Relaxed structures from a DFT study of interstitial W at the Frank partial of interstitial type in Si (Fd-3m)

They can include metastable forms and reference structures, such as a clean host or a free molecule. Learned potentials proposed many of the starting structures, and made any amorphous part.

The defect in the dipole's cell (Si624W, charge -2), relaxed in r2SCAN:
625
Lattice="20.0514 -20.3168 -0.0005 20.2121 20.3168 -0.0013 0 0 15.3992" pbc="T T T"
Si 25.341 -12.405 0.013
Si 25.366 -10.065 0.044
Si 18.638 -9.756 0.016
Si 14.105 -9.142 0.004
Si 20.893 -9.006 0.03
Si 14.141 -6.752 0.038
Si 23.311 5.946 0.029
Si 18.814 9.017 0.028
Si 21.06 9.776 0.004
Si 14.337 10.026 0.048
Si 14.36 12.365 0.019
Si 27.652 -9.55 0.083
Si 27.668 -7.175 0.092
Si 20.936 -6.651 0.062
Si 29.96 -6.711 0.088
Si 23.221 -5.956 0.075
Si 16.374 -5.889 0.057
Si 29.985 -4.373 0.127
Si 23.289 -3.57 0.101
Si 16.396 -3.512 0.103
Si 11.817 -2.799 0.112
Si 25.589 -2.84 0.122
Si 18.671 -2.736 0.104
Si 18.682 -0.365 0.15
Si 20.931 0.388 0.122
Si 21.012 2.76 0.086
Si 27.766 3.099 0.064
Si 16.453 3.598 0.116
Si 23.272 3.568 0.063
Si 16.503 5.971 0.082
Si 9.775 6.547 0.119
Si 18.779 6.667 0.057
Si 12.046 7.113 0.103
Si 12.053 9.487 0.086
Si 25.467 -0.39 0.173
Si 14.168 2.886 0.151
Si 9.751 4.154 0.166
Si 14.183 0.471 0.264
Si 11.923 -0.292 0.418
Si 27.496 0.79 0.687
Si 8.302 -1.332 1.476
Si 6.015 -1.135 1.605
W 29.182 -0.638 1.693
Si 5.94 1.126 1.659
Si 33.45 1.086 1.738
Si 31.083 1.29 1.665
Si 22.089 18.353 1.745
Si 19.708 -19.147 1.776
Si 6.411 -4.761 1.842
Si 8.528 -3.626 1.841
Si 35.854 -1.957 1.796
Si 33.732 -1.162 1.755
Si 3.827 1.954 1.752
Si 37.765 1.974 1.772
Si 22.146 16.011 1.841
Si 19.941 19.159 1.774
Si 24.1 -16.063 1.874
Si 17.527 -15.997 1.858
Si 19.726 -15.203 1.868
Si 26.431 -13.26 1.937
Si 13.041 -13.202 1.879
Si 19.732 -12.87 1.903
Si 15.229 -12.225 1.898
Si 21.972 -12.142 1.918
Si 15.257 -9.862 1.927
Si 10.807 -9.537 1.892
Si 17.49 -9.013 1.943
Si 10.878 -7.17 1.885
Si 33.358 -4.791 1.918
Si 35.64 -4.264 1.887
Si 31.12 3.644 1.853
Si 26.596 3.9 1.948
Si 6.347 4.734 1.896
Si 33.256 4.778 1.855
Si 26.644 6.25 1.919
Si 28.817 7.278 1.882
Si 22.209 9.047 1.933
Si 28.897 9.634 1.885
Si 24.435 9.913 1.914
Si 17.726 12.144 1.92
Si 24.453 12.266 1.885
Si 19.958 12.883 1.897
Si 13.277 13.206 1.949
Si 26.644 13.231 1.865
Si 19.953 15.215 1.863
Si 28.743 -10.462 2.014
Si 22.009 -9.804 1.951
Si 24.289 -9.177 1.968
Si 31.029 -7.568 2.029
Si 24.337 -6.808 1.991
Si 17.525 -6.65 1.978
Si 26.623 -6.185 2.007
Si 12.989 -6.005 1.967
Si 19.79 -5.878 1.989
Si 26.739 -3.765 2.006
Si 12.988 -3.578 2.028
Si 19.834 -3.516 2.022
Si 29.067 -3.186 1.975
Si 22.123 -2.777 2.025
Si 15.244 -2.727 2.037
Si 22.046 -0.401 2.043
Si 24.259 0.401 2.038
Si 17.596 2.798 2.045
Si 24.422 2.811 1.99
Si 19.878 3.535 2.019
Si 19.92 5.898 1.985
Si 13.114 6.188 2.033
Si 22.176 6.686 1.964
Si 15.395 6.81 2.006
Si 8.687 7.48 2.029
Si 15.425 9.171 1.976
Si 17.699 9.809 1.952
Si 10.97 10.387 2.02
Si 17.574 0.424 2.1
Si 10.788 3.149 2.127
Si 13.071 3.786 2.068
Si 15.313 -0.337 2.163
Si 10.878 0.717 2.422
Si 27.487 0.889 3.142
Si 8.823 -0.06 3.339
Si 5.036 -1.925 3.551
Si 30.959 -0.046 3.6
Si 7.139 1.596 3.58
Si 34.568 1.917 3.613
Si 20.73 -18.343 3.702
Si 32.626 -1.677 3.716
Si 2.881 -1.156 3.66
Si 36.856 -1.147 3.711
Si 2.821 1.156 3.676
Si 36.744 1.166 3.679
Si 18.94 18.354 3.706
Si 20.806 -16 3.788
Si 23.026 -15.264 3.801
Si 16.425 -15.231 3.785
Si 23.062 -12.951 3.839
Si 16.399 -12.903 3.818
Si 18.619 -12.095 3.83
Si 11.952 -10.2 3.82
Si 7.601 -7.69 3.8
Si 9.728 -6.524 3.804
Si 5.203 -4.214 3.759
Si 9.752 -4.14 3.79
Si 27.807 3.143 3.811
Si 7.432 3.879 3.818
Si 34.463 4.219 3.771
Si 29.948 4.263 3.787
Si 29.974 6.626 3.803
Si 32.103 7.76 3.805
Si 27.753 10.269 3.821
Si 21.072 12.117 3.825
Si 16.634 12.943 3.843
Si 23.284 12.93 3.809
Si 16.663 15.258 3.811
Si 23.244 15.251 3.772
Si 18.874 16.01 3.785
Si 25.345 -12.397 3.861
Si 25.371 -10.054 3.891
Si 18.643 -9.75 3.864
Si 27.658 -9.531 3.93
Si 14.108 -9.139 3.855
Si 20.898 -9 3.878
Si 27.672 -7.148 3.932
Si 14.143 -6.749 3.889
Si 20.947 -6.643 3.907
Si 16.378 -5.887 3.907
Si 23.236 -5.947 3.916
Si 32.276 -3.953 3.85
Si 23.322 -3.558 3.935
Si 25.641 -2.824 3.922
Si 25.53 -0.368 3.877
Si 21.031 2.757 3.946
Si 23.295 3.559 3.928
Si 23.323 5.938 3.895
Si 16.503 5.971 3.933
Si 18.781 6.667 3.91
Si 25.536 6.856 3.894
Si 18.814 9.018 3.879
Si 25.583 9.229 3.859
Si 12.052 9.486 3.942
Si 21.061 9.776 3.859
Si 14.336 10.026 3.902
Si 14.361 12.365 3.875
Si 29.947 -6.604 3.952
Si 29.959 -4.221 3.954
Si 16.403 -3.51 3.952
Si 11.816 -2.8 3.964
Si 18.682 -2.734 3.953
Si 18.718 -0.363 4.018
Si 20.987 0.385 4
Si 14.169 2.887 4.002
Si 16.454 3.598 3.97
Si 9.749 4.155 4.017
Si 9.773 6.548 3.969
Si 12.045 7.113 3.956
Si 28.782 -0.742 4.148
Si 14.182 0.472 4.117
Si 11.921 -0.293 4.271
Si 8.298 -1.331 5.326
Si 6.011 -1.133 5.453
Si 5.933 1.127 5.51
Si 31.418 1.363 5.474
Si 19.706 -19.143 5.622
Si 35.903 -1.968 5.65
Si 33.806 -1.134 5.622
Si 33.696 1.133 5.574
Si 3.82 1.956 5.603
Si 37.762 1.978 5.616
Si 22.088 18.358 5.597
Si 19.94 19.163 5.629
Si 24.099 -16.062 5.723
Si 17.524 -15.994 5.707
Si 19.724 -15.204 5.716
Si 13.051 -13.193 5.729
Si 15.237 -12.219 5.747
Si 10.807 -9.551 5.747
Si 10.879 -7.18 5.739
Si 6.409 -4.759 5.694
Si 35.649 -4.266 5.738
Si 8.526 -3.625 5.692
Si 31.149 3.671 5.697
Si 6.346 4.737 5.745
Si 33.271 4.793 5.705
Si 28.824 7.236 5.747
Si 28.899 9.606 5.746
Si 24.452 12.27 5.743
Si 19.957 12.885 5.747
Si 26.643 13.232 5.72
Si 19.953 15.216 5.712
Si 22.144 16.017 5.69
Si 26.431 -13.255 5.785
Si 19.731 -12.871 5.752
Si 21.97 -12.146 5.766
Si 15.261 -9.858 5.777
Si 22.005 -9.809 5.8
Si 24.283 -9.186 5.817
Si 17.495 -9.009 5.792
Si 24.32 -6.821 5.842
Si 17.531 -6.645 5.826
Si 12.989 -6.009 5.818
Si 19.799 -5.874 5.836
Si 33.361 -4.779 5.774
Si 24.47 2.774 5.848
Si 26.706 3.649 5.845
Si 19.923 5.895 5.837
Si 26.71 6.076 5.804
Si 22.181 6.681 5.821
Si 22.21 9.043 5.788
Si 15.425 9.17 5.827
Si 17.698 9.81 5.801
Si 24.433 9.917 5.781
Si 17.726 12.145 5.769
Si 13.276 13.216 5.802
Si 28.742 -10.452 5.861
Si 31.023 -7.535 5.871
Si 26.601 -6.206 5.857
Si 26.653 -3.792 5.885
Si 12.989 -3.58 5.878
Si 19.851 -3.509 5.865
Si 22.151 -2.779 5.866
Si 15.247 -2.728 5.885
Si 22.199 -0.403 5.895
Si 17.581 0.422 5.949
Si 24.489 0.381 5.9
Si 17.602 2.796 5.895
Si 19.886 3.531 5.871
Si 13.069 3.785 5.917
Si 13.113 6.185 5.882
Si 15.393 6.81 5.856
Si 8.687 7.486 5.877
Si 10.966 10.409 5.864
Si 28.973 -3.356 6.027
Si 15.318 -0.338 6.012
Si 10.786 3.149 5.976
Si 10.874 0.717 6.272
Si 29.002 -1.012 6.481
Si 8.818 -0.058 7.189
Si 30.951 0.018 7.325
Si 5.035 -1.921 7.401
Si 7.133 1.598 7.43
Si 32.614 -1.633 7.531
Si 2.88 -1.152 7.511
Si 2.809 1.16 7.528
Si 34.649 1.941 7.51
Si 20.715 -18.342 7.559
Si 20.802 -16 7.638
Si 16.43 -15.223 7.639
Si 7.602 -7.699 7.65
Si 5.2 -4.209 7.608
Si 9.752 -4.143 7.639
Si 36.866 -1.148 7.577
Si 36.799 1.167 7.558
Si 34.469 4.236 7.632
Si 23.24 15.259 7.621
Si 18.878 16.01 7.636
Si 18.948 18.353 7.567
Si 23.024 -15.266 7.652
Si 23.06 -12.952 7.689
Si 16.402 -12.899 7.67
Si 25.343 -12.399 7.711
Si 18.62 -12.097 7.681
Si 11.951 -10.219 7.672
Si 25.368 -10.057 7.742
Si 18.639 -9.754 7.715
Si 14.105 -9.146 7.705
Si 20.891 -9.01 7.729
Si 14.145 -6.754 7.738
Si 9.727 -6.529 7.654
Si 32.281 -3.921 7.696
Si 7.43 3.88 7.667
Si 29.939 4.166 7.653
Si 23.336 5.915 7.743
Si 29.972 6.559 7.66
Si 25.564 6.797 7.731
Si 32.095 7.732 7.659
Si 18.812 9.017 7.727
Si 25.596 9.19 7.698
Si 21.057 9.778 7.706
Si 27.753 10.256 7.672
Si 21.07 12.119 7.674
Si 14.36 12.366 7.724
Si 16.635 12.942 7.694
Si 23.279 12.941 7.657
Si 16.669 15.256 7.662
Si 27.655 -9.534 7.781
Si 27.667 -7.151 7.79
Si 20.931 -6.658 7.76
Si 29.956 -6.656 7.841
Si 23.213 -5.975 7.772
Si 16.38 -5.888 7.755
Si 23.267 -3.597 7.802
Si 16.408 -3.51 7.799
Si 25.556 -2.898 7.822
Si 11.816 -2.802 7.813
Si 18.69 -2.735 7.797
Si 18.748 -0.365 7.849
Si 21.035 0.375 7.826
Si 21.048 2.749 7.792
Si 27.891 2.806 7.768
Si 14.168 2.884 7.848
Si 23.319 3.534 7.779
Si 16.453 3.596 7.815
Si 16.502 5.969 7.781
Si 9.772 6.55 7.817
Si 18.778 6.667 7.757
Si 12.042 7.116 7.801
Si 12.05 9.49 7.783
Si 14.335 10.027 7.75
Si 29.985 -4.29 7.923
Si 25.548 -0.473 7.894
Si 9.747 4.156 7.865
Si 14.181 0.469 7.962
Si 11.92 -0.294 8.117
Si 27.804 0.265 8.116
Si 8.297 -1.331 9.174
Si 6.01 -1.132 9.303
Si 31.376 1.313 9.313
Si 5.927 1.128 9.361
Si 33.662 1.129 9.406
Si 19.711 -19.142 9.495
Si 6.408 -4.757 9.54
Si 8.525 -3.624 9.539
Si 35.871 -1.965 9.5
Si 33.767 -1.133 9.463
Si 3.812 1.955 9.456
Si 37.77 1.98 9.505
Si 22.144 16.022 9.54
Si 22.094 18.361 9.451
Si 19.948 19.164 9.486
Si 24.096 -16.064 9.574
Si 17.524 -15.992 9.563
Si 19.724 -15.204 9.57
Si 26.429 -13.259 9.636
Si 13.046 -13.206 9.584
Si 19.73 -12.872 9.604
Si 15.232 -12.226 9.599
Si 21.969 -12.148 9.618
Si 15.257 -9.864 9.628
Si 10.805 -9.559 9.595
Si 17.489 -9.015 9.643
Si 10.881 -7.186 9.586
Si 33.366 -4.774 9.613
Si 35.653 -4.268 9.587
Si 31.149 3.629 9.566
Si 6.344 4.735 9.595
Si 33.263 4.778 9.568
Si 28.827 7.208 9.597
Si 22.208 9.041 9.629
Si 28.903 9.584 9.592
Si 17.697 9.809 9.649
Si 24.432 9.913 9.606
Si 17.727 12.144 9.618
Si 24.451 12.268 9.578
Si 19.957 12.886 9.595
Si 13.276 13.218 9.649
Si 26.64 13.234 9.564
Si 19.955 15.217 9.562
Si 28.741 -10.458 9.712
Si 22.002 -9.813 9.652
Si 24.28 -9.19 9.67
Si 31.033 -7.577 9.738
Si 24.314 -6.827 9.698
Si 17.523 -6.652 9.678
Si 26.598 -6.218 9.72
Si 12.989 -6.011 9.666
Si 19.788 -5.883 9.689
Si 12.991 -3.582 9.725
Si 19.831 -3.519 9.723
Si 22.12 -2.794 9.732
Si 15.249 -2.73 9.732
Si 24.467 2.74 9.709
Si 17.601 2.794 9.737
Si 19.884 3.529 9.709
Si 26.726 3.574 9.708
Si 19.922 5.893 9.68
Si 26.722 6.027 9.652
Si 13.112 6.183 9.726
Si 22.179 6.678 9.657
Si 15.392 6.808 9.702
Si 8.685 7.482 9.727
Si 15.425 9.167 9.673
Si 10.971 10.38 9.72
Si 26.637 -3.809 9.752
Si 28.921 -3.197 9.84
Si 22.146 -0.417 9.773
Si 24.414 0.345 9.807
Si 17.588 0.42 9.781
Si 10.786 3.148 9.823
Si 13.069 3.783 9.762
Si 15.322 -0.339 9.851
Si 10.873 0.716 10.118
Si 28.792 -0.758 10.247
Si 8.82 -0.058 11.036
Si 30.831 0.015 11.17
Si 5.038 -1.92 11.253
Si 7.136 1.596 11.276
Si 20.718 -18.343 11.426
Si 32.533 -1.629 11.352
Si 2.883 -1.153 11.368
Si 36.855 -1.149 11.419
Si 2.812 1.158 11.389
Si 36.74 1.165 11.42
Si 34.566 1.917 11.381
Si 18.94 18.353 11.414
Si 20.803 -16.001 11.491
Si 23.024 -15.267 11.503
Si 16.422 -15.232 11.493
Si 23.06 -12.953 11.541
Si 16.396 -12.907 11.522
Si 18.614 -12.102 11.532
Si 11.95 -10.223 11.522
Si 7.603 -7.695 11.49
Si 9.728 -6.526 11.497
Si 5.201 -4.209 11.456
Si 9.754 -4.142 11.484
Si 32.279 -3.924 11.531
Si 7.431 3.879 11.516
Si 29.923 4.142 11.515
Si 34.461 4.22 11.491
Si 29.974 6.542 11.516
Si 25.545 6.822 11.542
Si 32.091 7.729 11.51
Si 25.588 9.207 11.523
Si 21.056 9.778 11.549
Si 27.751 10.261 11.506
Si 21.069 12.119 11.52
Si 16.639 12.94 11.543
Si 23.278 12.941 11.496
Si 16.672 15.254 11.51
Si 23.24 15.259 11.466
Si 18.879 16.009 11.485
Si 25.343 -12.401 11.562
Si 25.367 -10.059 11.594
Si 18.634 -9.759 11.566
Si 27.656 -9.541 11.634
Si 14.103 -9.149 11.555
Si 20.887 -9.015 11.58
Si 27.664 -7.16 11.644
Si 14.141 -6.756 11.588
Si 20.925 -6.664 11.612
Si 23.206 -5.98 11.627
Si 16.375 -5.891 11.607
Si 21.027 2.751 11.636
Si 23.293 3.543 11.613
Si 23.324 5.923 11.581
Si 16.501 5.969 11.628
Si 18.776 6.667 11.601
Si 18.811 9.017 11.574
Si 12.058 9.466 11.633
Si 14.338 10.022 11.596
Si 14.366 12.361 11.567
Si 29.942 -6.629 11.653
Si 29.973 -4.244 11.695
Si 23.257 -3.604 11.661
Si 16.398 -3.513 11.651
Si 25.545 -2.902 11.69
Si 11.817 -2.801 11.659
Si 18.675 -2.738 11.652
Si 18.712 -0.367 11.701
Si 20.979 0.378 11.68
Si 27.859 2.796 11.687
Si 14.167 2.885 11.695
Si 16.452 3.596 11.66
Si 9.747 4.152 11.715
Si 9.773 6.545 11.667
Si 12.047 7.1 11.651
Si 25.501 -0.479 11.791
Si 14.181 0.471 11.804
Si 11.922 -0.294 11.962
Si 27.741 0.239 12.176
Si 8.303 -1.33 13.023
Si 6.016 -1.133 13.155
Si 5.941 1.126 13.211
Si 31.212 1.244 13.23
Si 19.685 -19.145 13.348
Si 35.848 -1.962 13.332
Si 33.729 -1.152 13.276
Si 33.534 1.108 13.277
Si 3.829 1.955 13.305
Si 22.088 18.356 13.302
Si 19.939 19.161 13.335
Si 24.099 -16.063 13.425
Si 17.522 -15.999 13.412
Si 19.723 -15.207 13.42
Si 13.04 -13.214 13.434
Si 15.226 -12.231 13.449
Si 10.804 -9.549 13.44
Si 10.878 -7.179 13.433
Si 6.41 -4.757 13.387
Si 35.65 -4.268 13.429
Si 8.528 -3.624 13.387
Si 37.732 1.972 13.359
Si 31.124 3.6 13.433
Si 6.346 4.734 13.446
Si 33.247 4.764 13.42
Si 28.818 7.237 13.43
Si 28.898 9.606 13.431
Si 24.425 9.929 13.437
Si 24.449 12.278 13.418
Si 19.958 12.884 13.446
Si 26.642 13.235 13.407
Si 19.953 15.215 13.414
Si 22.145 16.014 13.392
Si 26.43 -13.26 13.486
Si 19.727 -12.875 13.454
Si 21.967 -12.149 13.468
Si 15.254 -9.867 13.478
Si 22.001 -9.813 13.502
Si 24.28 -9.191 13.521
Si 17.487 -9.017 13.494
Si 31.034 -7.581 13.548
Si 24.316 -6.827 13.549
Si 17.521 -6.653 13.528
Si 12.987 -6.008 13.515
Si 19.785 -5.883 13.541
Si 33.368 -4.787 13.45
Si 24.424 2.777 13.548
Si 26.64 3.716 13.503
Si 19.915 5.898 13.527
Si 26.682 6.118 13.471
Si 22.17 6.687 13.499
Si 22.205 9.048 13.474
Si 15.426 9.168 13.524
Si 17.699 9.808 13.5
Si 17.727 12.143 13.47
Si 13.279 13.208 13.487
Si 28.743 -10.464 13.561
Si 26.601 -6.22 13.574
Si 26.664 -3.808 13.6
Si 12.987 -3.58 13.575
Si 19.825 -3.519 13.575
Si 22.112 -2.786 13.585
Si 15.242 -2.728 13.583
Si 22.087 -0.408 13.619
Si 17.561 0.423 13.631
Si 24.325 0.38 13.638
Si 17.592 2.797 13.587
Si 19.872 3.536 13.557
Si 13.071 3.782 13.616
Si 13.115 6.181 13.582
Si 15.395 6.808 13.553
Si 8.687 7.478 13.577
Si 10.972 10.376 13.55
Si 28.988 -3.3 13.672
Si 15.305 -0.338 13.702
Si 10.788 3.148 13.674
Si 10.88 0.715 13.968
Si 28.772 -1.026 14.478
Si 8.826 -0.062 14.887
Si 5.041 -1.926 15.101
Si 30.873 -0.153 15.134
Si 7.144 1.596 15.128
Si 32.601 -1.708 15.214
Si 2.886 -1.157 15.213
Si 2.822 1.155 15.228
Si 34.494 1.9 15.236
Si 20.731 -18.345 15.258
Si 20.805 -16.002 15.339
Si 16.421 -15.237 15.34
Si 7.601 -7.686 15.339
Si 9.728 -6.521 15.347
Si 5.204 -4.214 15.306
Si 9.752 -4.138 15.336
Si 36.829 -1.151 15.261
Si 36.69 1.161 15.275
Si 29.918 4.237 15.347
Si 34.459 4.209 15.332
Si 23.244 15.25 15.319
Si 18.872 16.009 15.336
Si 18.921 18.355 15.259
Si 23.025 -15.267 15.353
Si 23.059 -12.955 15.39
Si 16.394 -12.909 15.37
Si 18.614 -12.101 15.382
Si 11.951 -10.204 15.368
Si 32.277 -3.987 15.377
Si 7.434 3.879 15.367
Si 29.973 6.608 15.355
Si 25.514 6.887 15.374
Si 32.096 7.754 15.355
Si 25.574 9.251 15.364
Si 27.75 10.275 15.353
Si 21.072 12.117 15.373
Si 16.634 12.944 15.393
Si 23.285 12.929 15.352
Si 16.662 15.259 15.361
